Relaxed structures: R-3m NaHF2(01-12) on P63/mmc WSe2(0001)

4 cells of NaHF2(01-12) on 7 of WSe2(0001), with [2-1-10] along [11-20]; the film is strained by +3.9% and −4.8% in the plane and +1.5% along its normal. The learned potential PET-MAD placed the film on the substrate, for up to three pairs of terminations. DFT then relaxed up to 6 Å on each side of the interface, with the rest of the substrate held and the rest of the film rigid, and the same atoms of each slab alone.

The interface (56 F, 28 H, 28 Na, 56 Se and 28 W atoms), relaxed in r2SCAN+rVV10:
196
Lattice="3.2993 0 0 -1.6497 20.001 0 0 0 56" pbc="T T F"
Se 1.656 0.946 6.525
Se 0.006 3.803 6.525
Se 1.656 6.66 6.525
Se 0.006 9.518 6.525
Se 1.656 12.375 6.525
Se 0.006 15.232 6.525
Se 1.656 18.089 6.525
W 0.004 1.898 8.188
W 1.653 4.755 8.188
W 0.004 7.613 8.188
W 1.653 10.47 8.188
W 0.004 13.327 8.188
W 1.653 16.185 8.188
W 0.004 19.042 8.188
Se 1.653 0.945 9.849
Se 0.004 3.803 9.849
Se 1.653 6.66 9.849
Se 0.004 9.517 9.849
Se 1.653 12.374 9.849
Se 0.004 15.232 9.849
Se 1.653 18.089 9.849
Se 0 1.905 13.165
Se 1.65 4.762 13.165
Se 0 7.619 13.165
Se 1.65 10.477 13.165
Se 0 13.334 13.165
Se 1.65 16.191 13.165
Se 0 19.049 13.165
W 1.65 0.952 14.831
W 0 3.81 14.831
W 1.65 6.667 14.831
W 0 9.524 14.831
W 1.65 12.382 14.831
W 0 15.239 14.831
W 1.65 18.096 14.831
Se 0 1.905 16.497
Se 1.65 4.762 16.497
Se 0 7.619 16.497
Se 1.65 10.477 16.497
Se 0 13.334 16.497
Se 1.65 16.191 16.497
Se 0 19.049 16.497
Se 1.65 0.952 19.706
Se 0 3.81 19.706
Se 1.65 6.667 19.706
Se 0 9.524 19.706
Se 1.65 12.382 19.706
Se 0 15.239 19.706
Se 1.65 18.096 19.706
W 0 1.905 21.372
W 1.65 4.762 21.372
W 0 7.619 21.372
W 1.65 10.477 21.372
W 0 13.334 21.372
W 1.65 16.191 21.372
W 0 19.049 21.372
Se 1.65 0.952 23.039
Se 0 3.81 23.039
Se 1.65 6.667 23.039
Se 0 9.524 23.039
Se 1.65 12.382 23.039
Se 0 15.239 23.039
Se 1.65 18.096 23.039
Se 3.276 0.008 26.383
Se 1.62 2.868 26.373
Se -0.026 5.723 26.378
Se 1.621 8.578 26.364
Se -0.021 11.448 26.362
Se 1.628 14.295 26.364
Se -0.021 17.165 26.364
W -0.031 1.918 28.038
W 1.623 4.769 28.038
W -0.03 7.635 28.033
W 1.628 10.486 28.017
W -0.021 13.349 28.032
W 1.628 16.202 28.021
W -0.023 19.057 28.045
Se 3.277 0.014 29.709
Se 1.616 2.867 29.702
Se -0.025 5.729 29.697
Se 1.618 8.595 29.692
Se -0.018 11.434 29.679
Se 1.628 14.305 29.696
Se -0.021 17.14 29.689
F 3.002 2.477 32.521
F 2.532 7.482 32.519
F 2.018 12.495 32.457
F 1.677 17.498 32.476
H 2.767 3.49 32.828
H 2.289 8.496 32.826
H 1.853 13.512 32.813
H 1.506 18.51 32.829
Na 1.331 1.063 32.896
Na 0.87 6.058 32.88
Na 0.375 11.074 32.87
Na 0.023 16.082 32.882
F 2.511 4.585 33.195
F 2.03 9.601 33.183
F 1.669 14.617 33.213
F 1.316 19.603 33.235
F 1.295 1.263 35.13
F 0.855 6.256 35.114
F 0.409 11.253 35.103
F 0.027 16.265 35.117
Na 2.502 4.773 35.497
Na 2.059 9.769 35.489
Na 1.674 14.782 35.5
Na 1.289 19.78 35.511
H 1.072 2.281 35.561
H 0.629 7.276 35.552
H 0.214 12.281 35.551
H -0.169 17.285 35.56
F 0.848 3.309 35.982
F 0.409 8.303 35.978
F 0.02 13.313 35.981
F -0.369 18.311 35.986
F 2.903 0.109 37.734
F 2.491 5.109 37.734
F 2.078 10.11 37.734
F 1.666 15.11 37.734
H 2.728 1.111 38.235
Na 0.872 3.61 38.235
H 2.316 6.111 38.235
Na 0.46 8.61 38.235
H 1.903 11.111 38.235
Na 0.047 13.611 38.235
H 1.491 16.111 38.235
Na -0.365 18.611 38.235
F 2.554 2.107 38.738
F 2.141 7.107 38.738
F 1.729 12.107 38.738
F 1.316 17.107 38.738
F 0.935 3.966 40.451
F 0.523 8.966 40.451
F 0.11 13.967 40.451
F -0.302 18.967 40.451
Na 2.616 2.467 40.952
H 0.761 4.968 40.952
Na 2.204 7.467 40.952
H 0.348 9.968 40.952
Na 1.792 12.467 40.952
H -0.064 14.968 40.952
Na 1.379 17.468 40.952
H -0.477 19.969 40.952
F 0.998 0.963 41.455
F 0.586 5.963 41.455
F 0.173 10.964 41.455
F -0.239 15.964 41.455
F 2.679 2.823 43.168
F 2.267 7.823 43.168
F 1.854 12.823 43.168
F 1.442 17.824 43.168
Na 1.061 1.324 43.669
H 2.505 3.825 43.669
Na 0.649 6.324 43.669
H 2.092 8.825 43.669
Na 0.236 11.324 43.669
H 1.68 13.825 43.669
Na -0.176 16.325 43.669
H 1.267 18.825 43.669
F 2.33 4.82 44.172
F 1.917 9.821 44.172
F 1.505 14.821 44.172
F 1.093 19.821 44.172
F 1.103 1.581 45.932
F 0.69 6.581 45.932
F 0.278 11.581 45.932
F -0.135 16.581 45.932
Na 2.752 0.116 46.428
H 0.897 2.61 46.363
Na 2.339 5.117 46.428
H 0.485 7.611 46.363
Na 1.927 10.117 46.428
H 0.073 12.611 46.363
Na 1.514 15.117 46.428
H -0.34 17.611 46.363
F 0.69 3.626 46.806
F 0.278 8.626 46.806
F -0.134 13.627 46.806
F -0.547 18.627 46.806
F 2.773 0.254 48.739
F 2.361 5.254 48.739
F 1.948 10.254 48.739
F 1.536 15.255 48.739
H 2.56 1.351 49.143
Na 0.713 3.767 49.051
H 2.148 6.351 49.143
Na 0.301 8.768 49.051
H 1.735 11.351 49.143
Na -0.112 13.768 49.051
H 1.323 16.352 49.143
Na -0.524 18.768 49.051
F 2.364 2.361 49.485
F 1.952 7.362 49.485
F 1.539 12.362 49.485
F 1.127 17.362 49.485

The strained slab of R-3m NaHF2(01-12) alone (56 F, 28 H and 28 Na atoms), relaxed in r2SCAN+rVV10:
112
Lattice="3.2993 0 0 -1.6497 20.001 0 0 0 30.24" pbc="T T F"
F 2.9 2.503 6.586
F 2.488 7.504 6.585
F 2.075 12.504 6.585
F 1.663 17.504 6.586
H 2.708 3.507 6.934
H 2.297 8.509 6.932
H 1.885 13.509 6.932
H 1.471 18.508 6.933
Na 1.252 1.092 7.029
Na 0.839 6.093 7.029
Na 0.426 11.093 7.029
Na 0.014 16.093 7.029
F 2.492 4.613 7.342
F 2.079 9.614 7.342
F 1.667 14.614 7.342
F 1.254 19.614 7.342
F 1.263 1.244 9.266
F 0.85 6.244 9.265
F 0.438 11.245 9.266
F 0.025 16.245 9.266
Na 2.496 4.759 9.649
Na 2.084 9.76 9.649
Na 1.672 14.76 9.649
Na 1.259 19.76 9.649
H 1.053 2.266 9.711
H 0.642 7.267 9.71
H 0.225 12.267 9.709
H -0.185 17.268 9.709
F 0.843 3.292 10.14
F 0.431 8.293 10.14
F 0.018 13.293 10.14
F -0.394 18.293 10.14
F 2.905 0.051 11.901
F 2.493 5.051 11.901
F 2.08 10.051 11.901
F 1.668 15.051 11.901
H 2.731 1.052 12.402
Na 0.875 3.552 12.402
H 2.318 6.052 12.402
Na 0.462 8.552 12.402
H 1.906 11.053 12.402
Na 0.05 13.552 12.402
H 1.494 16.053 12.402
Na -0.363 18.552 12.402
F 2.556 2.048 12.905
F 2.144 7.048 12.905
F 1.731 12.049 12.905
F 1.319 17.049 12.905
F 0.938 3.908 14.618
F 0.525 8.908 14.618
F 0.113 13.908 14.618
F -0.3 18.908 14.618
Na 2.619 2.408 15.119
H 0.763 4.909 15.119
Na 2.206 7.409 15.119
H 0.351 9.909 15.119
Na 1.794 12.409 15.119
H -0.062 14.91 15.119
Na 1.382 17.409 15.119
H -0.474 19.91 15.119
F 1.001 0.905 15.622
F 0.588 5.905 15.622
F 0.176 10.905 15.622
F -0.237 15.906 15.622
F 2.682 2.764 17.335
F 2.269 7.765 17.335
F 1.857 12.765 17.335
F 1.444 17.765 17.335
Na 1.063 1.265 17.836
H 2.507 3.766 17.836
Na 0.651 6.265 17.836
H 2.095 8.766 17.836
Na 0.238 11.266 17.836
H 1.682 13.767 17.836
Na -0.174 16.266 17.836
H 1.27 18.767 17.836
F 2.332 4.762 18.339
F 1.92 9.762 18.339
F 1.507 14.762 18.339
F 1.095 19.763 18.339
F 1.105 1.522 20.099
F 0.693 6.522 20.099
F 0.28 11.523 20.099
F -0.132 16.523 20.099
H 0.9 2.552 20.53
H 0.488 7.552 20.53
H 0.075 12.552 20.53
H -0.337 17.553 20.53
Na 2.754 0.058 20.595
Na 2.342 5.058 20.595
Na 1.929 10.058 20.595
Na 1.517 15.059 20.595
F 0.693 3.568 20.973
F 0.28 8.568 20.973
F -0.132 13.568 20.973
F -0.544 18.568 20.973
F 2.775 0.195 22.906
F 2.363 5.196 22.906
F 1.951 10.196 22.906
F 1.538 15.196 22.906
Na 0.715 3.709 23.218
Na 0.303 8.709 23.218
Na -0.109 13.709 23.218
Na -0.522 18.71 23.218
H 2.562 1.292 23.31
H 2.15 6.292 23.31
H 1.738 11.293 23.31
H 1.325 16.293 23.31
F 2.367 2.303 23.652
F 1.954 7.303 23.652
F 1.542 12.303 23.652
F 1.129 17.304 23.652
